Relaxed structures: CuGa2 with Zn on 3 of 14 Ga sites

The cell and atoms relaxed within their starting symmetry. The learned potential PET-MAD chose the sites of any additives.

The crystal (Cu7Ga11Zn3), relaxed in r2SCAN:
21
Lattice="6.21 0.0023 -0.0006 1.2447 6.8969 0.04 2.4841 2.1593 7.3239" pbc="T T T"
Cu 7.444 6.891 0.044
Ga 4.379 1.744 0.363
Ga 6.875 4.46 0.713
Cu 4.979 6.229 1.089
Ga 1.863 1.081 1.38
Ga 4.313 3.838 1.711
Cu 2.485 5.563 2.137
Ga 6.846 7.269 2.509
Zn 1.87 3.138 2.78
Cu 6.198 4.881 3.165
Ga 4.332 6.621 3.546
Ga 5.61 2.482 3.795
Cu 3.735 4.188 4.185
Ga 8.07 5.871 4.614
Ga 3.108 1.806 4.876
Cu 7.441 3.493 5.236
Ga 5.55 5.25 5.653
Ga 8.062 7.966 5.965
Cu 4.989 2.821 6.268
Zn 3.11 4.546 6.653
Zn 5.582 7.346 6.99
